Relaxed structures from a DFT study of gaseous Ga(OEt); name: ethoxogallium

They can include metastable forms and fragments. An ion may have rearranged or come apart. Learned potentials proposed many of the starting structures.

The neutral form of Ga(OEt) (2 C, 1 Ga, 5 H and 1 O atoms, singlet), relaxed in ωB97X-D3(BJ):
9
pbc="F F F"
Ga -2.304 -1.526 0.187
C 0.885 -0.268 0.165
C -0.25 0.674 -0.212
O -1.505 0.048 -0.158
H 0.914 -1.124 -0.517
H 0.748 -0.642 1.184
H 1.852 0.241 0.114
H -0.087 1.06 -1.227
H -0.252 1.538 0.464

The cation of Ga(OEt) (2 C, 1 Ga, 5 H and 1 O atoms, charge +1, doublet), relaxed in ωB97X-D3(BJ):
9
pbc="F F F"
Ga -2.281 -1.878 0.415
C 0.907 -0.245 0.111
C -0.255 0.671 -0.199
O -1.503 0.134 -0.103
H 0.927 -1.095 -0.576
H 0.851 -0.61 1.141
H 1.849 0.294 0.001
H -0.211 1.133 -1.211
H -0.283 1.596 0.42
